Relaxed surfaces of ZnTa2N4 (Fd-3m)

Miller indices refer to the conventional cell with roughly a = 8.8 Å. A slab's termination, or an adsorbate's site, needn't be the most stable one. Unless it was free, the lattice is the bulk crystal's, which may come from another functional.

A (100) slab (48 N, 24 Ta and 12 Zn atoms), relaxed in r2SCAN with the first 30 atoms held:
84
Lattice="8.7286 0 0 0 8.7286 0 0 0 27.9929" pbc="T T F"
Zn 1.091 3.273 11.814
Zn 5.455 7.638 11.814
N 6.451 2.277 12.81
N 4.459 4.269 12.81
N 2.087 6.642 12.81
N 0.095 8.633 12.81
Ta 2.182 0 12.905
Ta 4.364 2.182 12.905
Ta 6.546 4.364 12.905
Ta 0 6.546 12.905
N 4.269 0.095 13.001
N 2.277 2.087 13.001
N 8.633 4.459 13.001
N 6.642 6.451 13.001
Zn 7.638 1.091 13.996
Zn 3.273 5.455 13.996
N 2.277 0.095 14.992
N 4.269 2.087 14.992
N 6.642 4.459 14.992
N 8.633 6.451 14.992
Ta 4.364 0 15.088
Ta 2.182 2.182 15.088
Ta 0 4.364 15.088
Ta 6.546 6.546 15.088
N 0.095 2.277 15.183
N 2.087 4.269 15.183
N 4.459 6.642 15.183
N 6.451 8.633 15.183
Zn 5.455 3.273 16.179
Zn 1.091 7.638 16.179
Zn 1.091 7.638 8.123
N 2.017 2.299 8.479
N 0.165 4.248 8.479
N 6.43 6.712 8.477
N 4.481 8.564 8.477
N 8.578 0.15 8.566
N 2.332 6.396 8.566
N 6.693 2.036 8.709
Ta 0.025 2.294 8.691
Ta 2.157 4.252 8.691
N 4.217 4.511 8.709
Ta 4.476 6.572 8.69
Ta 6.434 8.703 8.69
Zn 3.333 1.15 9.399
Zn 7.578 5.397 9.399
N 6.625 0.071 10.641
N 8.657 2.103 10.644
N 2.254 4.443 10.644
N 4.286 6.475 10.641
Ta 6.505 2.223 10.651
Ta 4.406 4.324 10.651
N 4.45 2.269 10.811
N 6.461 4.278 10.811
Ta 2.165 6.565 10.756
N 0.11 6.656 10.798
N 2.072 8.619 10.798
Ta 0.017 8.711 10.756
Ta 0.017 2.2 17.237
N 2.072 2.292 17.195
N 0.11 4.254 17.195
Ta 2.165 4.346 17.237
N 6.461 6.633 17.182
N 4.45 8.642 17.182
N 8.657 0.079 17.349
N 2.254 6.468 17.349
Ta 4.406 6.587 17.342
Ta 6.505 8.688 17.342
N 6.625 2.111 17.352
N 4.286 4.436 17.352
Zn 3.333 1.032 18.594
Zn 7.578 5.514 18.594
N 6.693 0.147 19.284
Ta 6.434 2.208 19.303
Ta 4.476 4.339 19.303
N 4.217 6.4 19.284
Ta 2.157 6.659 19.302
Ta 0.025 8.617 19.302
N 8.578 2.032 19.427
N 2.332 4.515 19.427
N 4.481 2.347 19.516
N 6.43 4.199 19.516
N 0.165 6.663 19.514
N 2.017 8.612 19.514
Zn 1.091 3.273 19.87

A (100) slab (24 N, 12 Ta and 6 Zn atoms), relaxed in r2SCAN with the first 14 atoms held:
42
Lattice="6.1721 0 0 0 6.1721 0 0 0 26.997" pbc="T T F"
N 4.629 1.408 11.814
N 4.629 4.764 11.814
Ta 0 0 11.909
Ta 3.086 0 11.909
N 1.543 1.408 12.005
N 1.543 4.764 12.005
Zn 4.629 3.086 13.001
N 0.135 0 13.996
N 2.951 0 13.996
Ta 1.543 1.543 14.092
Ta 1.543 4.629 14.092
N 0.135 3.086 14.187
N 2.951 3.086 14.187
Zn 4.629 0 15.183
N 1.543 1.746 7.52
N 1.543 4.426 7.52
N 4.629 1.74 7.708
Ta 0.09 3.086 7.684
Ta 2.996 3.086 7.684
N 4.629 4.432 7.708
Zn 1.543 0 8.425
Ta 4.629 1.497 9.615
Ta 4.629 4.675 9.615
N 3.192 3.086 9.658
N 6.066 3.086 9.658
N 3.195 0 9.863
N 6.063 0 9.863
Zn 1.543 3.086 10.795
Ta 0.037 3.086 16.197
Ta 3.049 3.086 16.197
N 1.543 1.704 16.264
N 1.543 4.468 16.264
N 4.629 1.665 16.388
N 4.629 4.507 16.388
Zn 1.543 0 17.564
Ta 4.629 1.439 18.32
Ta 4.629 4.733 18.32
N 3.31 3.086 18.498
N 5.948 3.086 18.498
N 3.281 0 18.555
N 5.978 0 18.555
Zn 1.543 3.086 18.877

A (111) slab (48 N, 24 Ta and 12 Zn atoms), relaxed in r2SCAN with the first 34 atoms held:
84
Lattice="6.1721 0 0 0 10.6903 0 0 0 30.0184" pbc="T T F"
Zn 1.543 4.454 11.86
Zn 4.629 9.799 11.86
Ta 1.543 0.891 12.489
Ta 4.629 6.236 12.489
Zn 4.629 2.673 13.119
Zn 1.543 8.018 13.119
N 0.135 1.704 13.804
N 2.951 1.704 13.804
N 4.629 4.61 13.804
N 3.221 7.049 13.804
N 6.038 7.049 13.804
N 1.543 9.955 13.804
N 1.543 4.454 13.914
N 4.629 9.799 13.914
Ta 0 0 15.009
Ta 3.086 0 15.009
Ta 1.543 2.673 15.009
Ta 0 5.345 15.009
Ta 3.086 5.345 15.009
Ta 4.629 8.018 15.009
N 1.543 0.891 16.104
N 4.629 6.236 16.104
N 4.629 0.735 16.214
N 0.135 3.641 16.214
N 2.951 3.641 16.214
N 1.543 6.081 16.214
N 3.221 8.986 16.214
N 6.038 8.986 16.214
Zn 4.629 2.673 16.899
Zn 1.543 8.018 16.899
Ta 1.543 4.454 17.529
Ta 4.629 9.799 17.529
Zn 1.543 0.891 18.159
Zn 4.629 6.236 18.159
Ta 4.629 2.688 7.596
N 3.236 3.475 8.519
N 6.022 3.475 8.519
Zn 4.629 9.783 8.539
N 4.629 1.077 8.562
Zn 1.543 4.448 8.59
N 0.071 8.873 8.816
N 3.015 8.873 8.816
N 1.543 0.937 8.92
N 4.629 6.212 8.949
N 1.543 6.27 8.943
Ta 0.015 7.176 9.828
Ta 3.072 7.176 9.828
Ta 1.543 9.714 9.754
Ta 0.049 1.699 10.023
Ta 3.037 1.699 10.023
Ta 4.629 4.558 10.076
N 4.629 2.654 10.967
N 1.543 8.083 11.026
N 1.543 2.563 11.1
N 0.084 0.154 11.182
N 3.002 0.154 11.182
N 3.237 5.326 11.198
N 6.021 5.326 11.198
N 4.629 7.836 11.247
N 3.237 0.019 18.82
N 6.021 0.019 18.82
N 0.084 5.192 18.837
N 3.002 5.192 18.837
N 4.629 8.199 18.772
N 1.543 2.782 18.919
N 1.543 7.953 18.992
N 4.629 2.691 19.052
Ta 4.629 0.787 19.942
Ta 0.049 3.647 19.995
Ta 3.037 3.647 19.995
Ta 0.015 8.86 20.19
Ta 3.072 8.86 20.19
Ta 1.543 6.321 20.265
N 1.543 4.408 21.099
N 1.543 9.766 21.075
N 4.629 9.824 21.07
N 0.071 7.163 21.202
N 3.015 7.163 21.202
Zn 1.543 0.897 21.428
N 3.236 1.87 21.5
N 6.022 1.87 21.5
N 4.629 4.268 21.457
Zn 4.629 6.253 21.48
Ta 4.629 2.657 22.422

A (311) slab (32 N, 16 Ta and 8 Zn atoms), relaxed in r2SCAN with the first 22 atoms held:
56
Lattice="6.1721 0 0 -3.086 10.2352 0 0 0 25.4271" pbc="T T F"
Ta 1.543 2.326 10.826
Ta 0 7.444 10.826
Ta 3.086 7.444 10.826
Zn 4.629 0.465 11.155
N -1.543 8.758 11.34
N 1.543 8.677 11.512
N 0.135 3.681 11.57
N 2.951 3.681 11.57
Ta 1.543 5.118 12.142
N 0.135 6.554 12.714
N 2.951 6.554 12.714
N 1.543 1.558 12.771
N 4.629 1.477 12.943
Zn -1.543 9.77 13.129
Ta 0 2.791 13.458
Ta 3.086 2.791 13.458
Ta 1.543 7.909 13.458
Zn -1.543 6.048 13.787
N 1.543 4.106 13.972
N 4.629 4.025 14.144
N 0.135 9.264 14.202
N 2.951 9.264 14.202
N 3.193 5.753 7.39
N 4.641 0.681 7.525
N 1.56 0.591 7.731
Zn 1.508 9.075 8.15
Ta -1.801 6.839 8.235
Ta -0.062 1.78 8.317
Ta 3.202 1.809 8.288
Zn 2.037 4.957 8.66
N 4.641 3.068 8.765
N -0.15 8.244 8.806
N 1.543 3.084 8.872
N 3.196 8.291 8.864
Ta -1.46 9.732 9.318
N 2.991 0.939 10.05
N 0.129 0.924 10.056
N -1.593 6.165 10.064
N 1.533 6.127 10.298
Zn 4.651 4.118 10.455
Ta 4.485 0.425 14.864
N -0.152 1.939 15.343
N 3.202 1.937 15.361
N 1.73 7.126 15.361
N -1.424 6.998 15.647
Zn 1.731 5.14 15.904
Ta 3.179 8.519 15.941
Zn 1.487 1.163 16.022
Ta 4.618 3.373 16.006
Ta 0.037 8.368 16.453
N -0.031 4.532 16.65
N 1.685 9.652 16.559
N -1.471 9.6 16.66
N 3.436 4.639 16.926
Ta -1.192 5.891 17.253
N -0.111 7.313 17.999

A (310) slab (64 N, 32 Ta and 16 Zn atoms), relaxed in r2SCAN with the first 42 atoms held:
112
Lattice="8.7286 0 0 0 13.8012 0 0 0 25.4314" pbc="T T F"
Ta 4.364 0 11.021
N 2.277 0.12 10.96
Ta 0 6.901 11.021
N 2.087 7.021 10.96
N 6.642 6.78 11.081
N 6.451 13.681 11.081
N 4.269 2.01 11.59
N 0.095 8.911 11.59
Ta 2.182 2.07 11.711
Zn 3.273 5.52 11.711
Ta 2.182 8.971 11.711
Zn 1.091 12.421 11.711
N 0.095 2.13 11.831
N 4.269 9.031 11.831
N 6.642 4.261 12.341
N 6.451 11.161 12.341
Ta 0 4.14 12.401
Ta 4.364 11.041 12.401
N 2.087 4.02 12.461
N 2.277 10.921 12.461
N 8.633 6.15 12.97
N 4.459 13.051 12.97
Zn 5.455 2.76 13.091
Ta 6.546 6.211 13.091
Zn 7.638 9.661 13.091
Ta 6.546 13.111 13.091
N 4.459 6.271 13.211
N 8.633 13.171 13.211
N 2.087 1.5 13.721
N 2.277 8.401 13.721
N 6.642 1.26 13.841
Ta 0 1.38 13.781
N 6.451 8.16 13.841
Ta 4.364 8.281 13.781
N 0.095 3.39 14.351
N 4.269 10.291 14.351
Zn 3.273 0 14.471
Ta 2.182 3.45 14.471
Zn 1.091 6.901 14.471
Ta 2.182 10.351 14.471
N 4.269 3.51 14.591
N 0.095 10.411 14.591
N 8.563 4.042 7.327
N 4.53 10.943 7.327
N 4.651 3.517 7.655
N 8.442 10.418 7.655
Ta 6.734 3.659 7.764
Ta 6.359 10.559 7.764
Zn 8.383 5.924 7.996
Zn 4.71 12.825 7.996
N 2.336 5.686 8.193
N 2.029 12.586 8.193
Ta 4.29 5.426 8.432
N 6.405 5.464 8.379
Ta 0.075 12.326 8.432
N 6.688 12.365 8.379
Zn 1.351 3.914 8.496
Zn 3.013 10.815 8.496
N 0.086 0.502 8.905
N 4.279 7.403 8.905
N 4.259 0.651 8.993
N 0.106 7.552 8.993
Ta 2.001 0.545 9.057
Ta 2.364 7.445 9.057
Ta 4.353 2.598 9.415
Ta 0.011 9.499 9.415
N 6.557 2.873 9.511
N 6.536 9.774 9.511
N 2.313 2.58 9.569
N 2.051 9.481 9.569
N 4.402 4.691 10.203
N 8.691 11.591 10.203
Zn 7.677 1.364 10.296
Zn 5.416 8.265 10.296
Ta 6.552 4.853 10.451
N 8.574 4.913 10.473
N 4.519 11.814 10.473
Ta 6.541 11.754 10.451
N 6.434 5.59 15.062
N 6.659 12.491 15.062
N 2.247 5.397 15.227
Ta 4.497 5.591 15.218
N 2.117 12.297 15.227
Ta 8.596 12.492 15.218
N 8.71 0.619 15.757
N 4.383 7.52 15.757
Zn 7.617 4.1 15.883
Zn 5.476 11.001 15.883
N 4.472 0.697 16.035
N 8.621 7.597 16.035
Ta 6.61 0.789 16.206
Ta 6.483 7.689 16.206
Ta 4.481 2.861 16.37
Ta 8.612 9.762 16.37
N 6.413 2.677 16.504
N 2.312 2.847 16.483
N 6.68 9.577 16.504
N 2.052 9.748 16.483
Zn 1.47 1.148 16.985
Zn 2.894 8.049 16.985
N 4.238 4.701 17.055
Ta 2.221 4.921 17.105
N 0.127 11.601 17.055
Ta 2.143 11.821 17.105
N 0.166 4.784 17.214
N 4.198 11.685 17.214
Ta 8.676 6.567 17.735
Ta 4.417 13.468 17.735
N 6.3 0.095 17.922
N 6.793 6.995 17.922
N 1.936 6.683 18.008
N 2.429 13.584 18.008
